Relaxed crystal structures

YBiSnO6 (I4mm), relaxed in r2SCAN+rVV10:
{"group": "I4mm", "cell": {"a": 3.684, "c": 15.842}, "sites": [["Y", "2a", 0, 0, 0], ["Bi", "2a", 0, 0, 0.3287], ["Sn", "2a", 0, 0, 0.6572], ["O", "4b", 0, 0.5, 0.0864], ["O", "4b", 0, 0.5, 0.2442], ["O", "4b", 0, 0.5, 0.4069]]}

YBiSnO6 (P-31c), relaxed in r2SCAN+rVV10:
{"group": "P-31c", "cell": {"a": 5.411, "c": 9.655}, "sites": [["Y", "2b", 0, 0, 0], ["Bi", "2c", "1/3", "2/3", 0.25], ["Sn", "2d", "2/3", "1/3", 0.25], ["O", "12i", 0.3538, 0.0048, 0.1338]]}

YBiSnO6 (Pna21), relaxed in r2SCAN+rVV10:
{"group": "Pna2_1", "cell": {"a": 11.402, "b": 5.369, "c": 7.606}, "sites": [["Y", "4a", 0.0443, 0.541, 0.25], ["Bi", "4a", 0.1435, 0.0502, 0.9947], ["Sn", "4a", 0.1399, 0.0476, 0.5058], ["O", "4a", 0.9771, 0.2448, 0.045], ["O", "4a", 0.9781, 0.2457, 0.4568], ["O", "4a", 0.2049, 0.3977, 0.0729], ["O", "4a", 0.1992, 0.3913, 0.43], ["O", "4a", 0.1447, 0.909, 0.2527], ["O", "4a", 0.1124, 0.196, 0.748]]}

YBiSnO6 (P21/c), relaxed in r2SCAN+rVV10:
{"group": "P2_1/n", "cell": {"a": 5.624, "b": 5.405, "c": 15.209, "beta": 90.18}, "sites": [["Y", "4e", 0.2154, 0.76, -0.0008], ["Bi", "4e", 0.3239, 0.3094, 0.1643], ["Sn", "4e", 0.3115, 0.186, 0.8347], ["O", "4e", 0.076, 0.4409, 0.0819], ["O", "4e", 0.0665, 0.0603, 0.9147], ["O", "4e", 0.4474, 1.0202, 0.0868], ["O", "4e", 0.4291, 0.4768, 0.91], ["O", "4e", 0.1116, 0.1547, 0.2628], ["O", "4e", 0.116, 0.3581, 0.7398]]}

YBiSnO6 (P321), relaxed in r2SCAN+rVV10:
{"group": "P321", "cell": {"a": 9.153, "c": 4.98}, "sites": [["Y", "3e", 0.3719, 0, 0], ["Sn", "3f", 0.7022, 0, 0.5], ["Bi", "1a", 0, 0, 0], ["Bi", "2d", "1/3", "2/3", 0.4976], ["O", "6g", 0.1175, 0.8996, 0.7631], ["O", "6g", 0.4095, 0.5251, 0.7238], ["O", "6g", 0.2164, 0.7743, 0.2725]]}

YBiSnO6 (P321), relaxed in r2SCAN+rVV10:
{"group": "P321", "cell": {"a": 9.177, "c": 4.876}, "sites": [["Bi", "3e", 0.3649, 0, 0], ["Y", "3f", 0.7083, 0, 0.5], ["Sn", "1a", 0, 0, 0], ["Sn", "2d", "1/3", "2/3", 0.5008], ["O", "6g", 0.1361, 0.9207, 0.7735], ["O", "6g", 0.4257, 0.543, 0.7408], ["O", "6g", 0.2396, 0.7864, 0.263]]}

YBiSnO6 (P-1), relaxed in r2SCAN+rVV10:
{"group": "P-1", "cell": {"a": 30.459, "b": 5.589, "c": 5.375, "alpha": 89.96, "beta": 86.27, "gamma": 89.99}, "sites": [["Bi", "2i", 0, 0.2893, 0.2502], ["Bi", "2i", 0.1717, 0.2938, 0.2706], ["Bi", "2i", 0.1722, 0.7083, 0.7679], ["Bi", "2i", 0.3408, 0.3239, 0.313], ["Sn", "2i", 0.3408, 0.6899, 0.8117], ["Sn", "2i", 0.4224, 0.1672, 0.7747], ["Sn", "2i", 0.4225, 0.833, 0.2798], ["Sn", "2i", 0.5002, 0.335, 0.2491], ["Y", "2i", 0.0859, 0.232, 0.7578], ["Y", "2i", 0.0859, 0.7682, 0.2571], ["Y", "2i", 0.2577, 0.2255, 0.7833], ["Y", "2i", 0.2579, 0.7767, 0.2721], ["O", "2i", 0.044, 0.0634, 0.0758], ["O", "2i", 0.044, 0.9368, 0.5758], ["O", "2i", 0.0422, 0.4479, 0.4914], ["O", "2i", 0.0422, 0.5522, -0.0085], ["O", "2i", 0.1275, 0.0652, 0.4379], ["O", "2i", 0.1276, 0.9342, 0.9369], ["O", "2i", 0.13, 0.4472, 0.022], ["O", "2i", 0.1299, 0.5536, 0.5223], ["O", "2i", 0.2151, 0.0642, 0.0964], ["O", "2i", 0.2159, 0.9371, 0.5952], ["O", "2i", 0.2142, 0.4472, 0.515], ["O", "2i", 0.2142, 0.553, 0.0146], ["O", "2i", 0.2994, 0.0739, 0.4539], ["O", "2i", 0.2995, 0.9314, 0.9515], ["O", "2i", 0.3022, 0.4465, 0.0356], ["O", "2i", 0.3025, 0.5688, 0.539], ["O", "2i", 0.3874, 0.1076, 0.1143], ["O", "2i", 0.3866, 0.896, 0.6144], ["O", "2i", 0.3786, 0.3967, 0.6379], ["O", "2i", 0.3787, 0.6143, 0.1291], ["O", "2i", 0.4581, 0.108, 0.4364], ["O", "2i", 0.4577, 0.8928, 0.938], ["O", "2i", 0.4644, 0.3926, 0.9365], ["O", "2i", 0.4643, 0.6058, 0.4371]]}

YBiSnO6 (P42nm), relaxed in r2SCAN+rVV10:
{"group": "P4_2nm", "cell": {"a": 4.924, "c": 9.988}, "sites": [["Y", "2a", 0, 0, 0], ["Sn", "2a", 0, 0, 0.3328], ["Bi", "2a", 0, 0, 0.6667], ["O", "4c", 0.317, 0.317, -0.0026], ["O", "4c", 0.2968, 0.2968, 0.324], ["O", "4c", 0.3016, 0.3016, 0.6772]]}

YBiSnO6 (P21/c), relaxed in r2SCAN+rVV10:
{"group": "P2_1/n", "cell": {"a": 7.604, "b": 11.409, "c": 5.37, "beta": 89.67}, "sites": [["Y", "4e", 0.2551, 0.044, 0.5404], ["Bi", "4e", 0.9957, 0.1451, 0.051], ["Sn", "4e", 0.5067, 0.1382, 0.0465], ["O", "4e", 0.0446, 0.9771, 0.2476], ["O", "4e", 0.4566, 0.9779, 0.2434], ["O", "4e", 0.0732, 0.2049, 0.3989], ["O", "4e", 0.4302, 0.1995, 0.3893], ["O", "4e", 0.2525, 0.1447, 0.9087], ["O", "4e", 0.7492, 0.1124, 0.1957]]}

LuBiSnO6 (Pna21), relaxed in r2SCAN+rVV10:
{"group": "Pna2_1", "cell": {"a": 11.379, "b": 5.294, "c": 7.551}, "sites": [["Lu", "4a", 0.0454, 0.5405, 0.25], ["Bi", "4a", 0.1434, 0.051, 0.9941], ["Sn", "4a", 0.1394, 0.0485, 0.5066], ["O", "4a", 0.9773, 0.2482, 0.0481], ["O", "4a", 0.9779, 0.2497, 0.4545], ["O", "4a", 0.2041, 0.4023, 0.0754], ["O", "4a", 0.1981, 0.3957, 0.4278], ["O", "4a", 0.1445, 0.9032, 0.253], ["O", "4a", 0.11, 0.2053, 0.748]]}

LuBiSnO6 (P-1), relaxed in r2SCAN+rVV10:
{"group": "P-1", "cell": {"a": 30.288, "b": 5.548, "c": 5.32, "alpha": 90.04, "beta": 86.53, "gamma": 89.96}, "sites": [["Bi", "2i", 0, 0.2876, 0.2502], ["Bi", "2i", 0.1704, 0.2923, 0.2723], ["Bi", "2i", 0.171, 0.7096, 0.7694], ["Bi", "2i", 0.3383, 0.3211, 0.31], ["Sn", "2i", 0.3385, 0.6935, 0.8091], ["Sn", "2i", 0.4212, 0.1711, 0.7732], ["Sn", "2i", 0.4212, 0.8296, 0.2782], ["Sn", "2i", 0.5002, 0.3313, 0.2491], ["Lu", "2i", 0.0853, 0.2309, 0.7587], ["Lu", "2i", 0.0853, 0.7691, 0.2577], ["Lu", "2i", 0.2557, 0.2237, 0.7856], ["Lu", "2i", 0.2562, 0.7791, 0.2726], ["O", "2i", 0.0444, 0.062, 0.0711], ["O", "2i", 0.0444, 0.938, 0.571], ["O", "2i", 0.0424, 0.4455, 0.4975], ["O", "2i", 0.0424, 0.5542, -0.0024], ["O", "2i", 0.1259, 0.0638, 0.4444], ["O", "2i", 0.126, 0.9353, 0.9433], ["O", "2i", 0.1285, 0.4444, 0.0172], ["O", "2i", 0.1284, 0.5565, 0.5175], ["O", "2i", 0.2142, 0.0631, 0.0935], ["O", "2i", 0.2153, 0.9369, 0.5925], ["O", "2i", 0.2129, 0.4431, 0.5252], ["O", "2i", 0.213, 0.5558, 0.0242], ["O", "2i", 0.2964, 0.0742, 0.4604], ["O", "2i", 0.2972, 0.9344, 0.9581], ["O", "2i", 0.2995, 0.4455, 0.0295], ["O", "2i", 0.3001, 0.5737, 0.5323], ["O", "2i", 0.3858, 0.1067, 0.1125], ["O", "2i", 0.3848, 0.8984, 0.6122], ["O", "2i", 0.3768, 0.3994, 0.634], ["O", "2i", 0.3768, 0.6123, 0.125], ["O", "2i", 0.4575, 0.1056, 0.4368], ["O", "2i", 0.457, 0.8951, 0.9381], ["O", "2i", 0.4638, 0.395, 0.9365], ["O", "2i", 0.4638, 0.6037, 0.4373]]}

YBiSnO6 (P2/c), relaxed in r2SCAN+rVV10:
{"group": "P2/c", "cell": {"a": 7.535, "b": 5.42, "c": 11.394, "beta": 101.73}, "sites": [["Y", "2e", 0, 0.2133, 0.25], ["Y", "2f", 0.5, 0.2836, 0.25], ["Bi", "4g", 0.2676, 0.2853, 0.9], ["Sn", "4g", 0.2323, 0.2195, 0.6043], ["O", "4g", 0.0195, 0.1006, 0.8867], ["O", "4g", 0.1534, 0.3828, 0.4414], ["O", "4g", 0.2091, 0.4944, 0.7268], ["O", "4g", 0.2918, 0.0105, 0.7719], ["O", "4g", 0.3457, 0.106, 0.0627], ["O", "4g", 0.475, 0.4032, 0.6118]]}

LuBiSnO6 (P2/c), relaxed in r2SCAN+rVV10:
{"group": "P2/c", "cell": {"a": 7.486, "b": 5.35, "c": 11.369, "beta": 102.52}, "sites": [["Lu", "2e", 0, 0.2145, 0.25], ["Lu", "2f", 0.5, 0.2821, 0.25], ["Bi", "4g", 0.2702, 0.2856, 0.9005], ["Sn", "4g", 0.2298, 0.2195, 0.6041], ["O", "4g", 0.0211, 0.0942, 0.8858], ["O", "4g", 0.1491, 0.3821, 0.4397], ["O", "4g", 0.2077, 0.4989, 0.7265], ["O", "4g", 0.2934, 0.0064, 0.7724], ["O", "4g", 0.3503, 0.1055, 0.0644], ["O", "4g", 0.473, 0.4103, 0.6126]]}

LaBiSnO6 (Pna21), relaxed in r2SCAN+rVV10:
{"group": "Pna2_1", "cell": {"a": 11.406, "b": 5.628, "c": 7.789}, "sites": [["La", "4a", 0.0391, 0.5394, 0.25], ["Bi", "4a", 0.1443, 0.0477, 0.9972], ["Sn", "4a", 0.1413, 0.0456, 0.5037], ["O", "4a", 0.9764, 0.2328, 0.0384], ["O", "4a", 0.9784, 0.233, 0.4625], ["O", "4a", 0.2058, 0.3861, 0.0631], ["O", "4a", 0.2008, 0.3794, 0.4391], ["O", "4a", 0.1445, 0.9274, 0.2523], ["O", "4a", 0.1196, 0.1685, 0.7485]]}

LaBiSnO6 (P2/c), relaxed in r2SCAN+rVV10:
{"group": "P2/c", "cell": {"a": 7.71, "b": 5.663, "c": 11.415, "beta": 98.47}, "sites": [["La", "2e", 0, 0.2119, 0.25], ["La", "2f", 0.5, 0.2861, 0.25], ["Bi", "4g", 0.2594, 0.2833, 0.899], ["Sn", "4g", 0.2404, 0.2206, 0.605], ["O", "4g", 0.0131, 0.1213, 0.8882], ["O", "4g", 0.1707, 0.3852, 0.4463], ["O", "4g", 0.2122, 0.4812, 0.7279], ["O", "4g", 0.2885, 0.0226, 0.7705], ["O", "4g", 0.3275, 0.106, 0.0583], ["O", "4g", 0.4824, 0.3807, 0.6108]]}
